Relaxed surfaces of NaSbTe2 (R-3m)

Miller indices refer to the conventional cell with roughly a = 4.4 Å, c = 22.4 Å. A slab's termination, or an adsorbate's site, needn't be the most stable one. Unless it was free, the lattice is the bulk crystal's, which may come from another functional.

A (21-34) slab (8 Na, 8 Sb and 16 Te atoms), relaxed in r2SCAN+rVV10 with the first 16 atoms held:
32
Lattice="7.8958 0 0 2.4241 11.3184 0 0 0 24.5853" pbc="T T F"
Sb 3.948 1.691 10.211
Te 2.68 4.499 10.185
Na 9.108 7.35 10.211
Te 7.64 10.201 10.238
Na 0 0 11.599
Te 6.427 2.851 11.625
Sb 5.16 5.659 11.599
Te 3.892 8.467 11.573
Te 2.68 1.117 12.96
Na 1.212 3.968 12.986
Te 7.64 6.819 13.013
Sb 6.372 9.627 12.986
Te 3.892 5.085 14.348
Sb 5.16 2.277 14.374
Na 2.424 7.936 14.374
Te 8.852 10.787 14.4
Te 5.103 2.265 7.493
Te 2.513 8.001 7.494
Na 9.14 10.818 7.551
Sb 4.108 4.951 7.723
Na 7.722 3.345 8.792
Te 6.363 6.222 8.781
Sb 4.659 9.16 8.84
Te 1.429 0.595 8.854
Te 7.679 3.373 15.731
Sb 6.873 6.126 15.745
Na 1.386 0.623 15.793
Te 5.169 9.065 15.805
Sb 7.424 10.335 16.862
Na 2.392 4.468 17.035
Te 4.005 1.703 17.092
Te 9.019 7.286 17.092
